Relaxed crystal structures

MgB2C2 (P-3m1), relaxed in r2SCANh:
{"group": "P-3m1", "cell": {"a": 2.814, "c": 5.337}, "sites": [["Mg", "1a", 0, 0, 0], ["B", "2d", "1/3", "2/3", 0.361], ["C", "2d", "1/3", "2/3", 0.7057]]}

MgB2C2 (P-3m1), relaxed in r2SCANh:
{"group": "P-3m1", "cell": {"a": 2.763, "c": 6.827}, "sites": [["Mg", "1a", 0, 0, 0], ["B", "2d", "1/3", "2/3", 0.2683], ["C", "2d", "1/3", "2/3", 0.7532]]}

Mg2TiC2 (P-3m1), relaxed in r2SCANh:
{"group": "P-3m1", "cell": {"a": 3.255, "c": 7.367}, "sites": [["Ti", "1a", 0, 0, 0], ["Mg", "2d", "1/3", "2/3", 0.3036], ["C", "2d", "1/3", "2/3", 0.8423]]}

Mg2ZnN2 (P-3m1), relaxed in r2SCANh:
{"group": "P-3m1", "cell": {"a": 3.437, "c": 5.448}, "sites": [["Zn", "1a", 0, 0, 0], ["Mg", "2d", "1/3", "2/3", 0.3327], ["N", "2d", "1/3", "2/3", 0.7542]]}
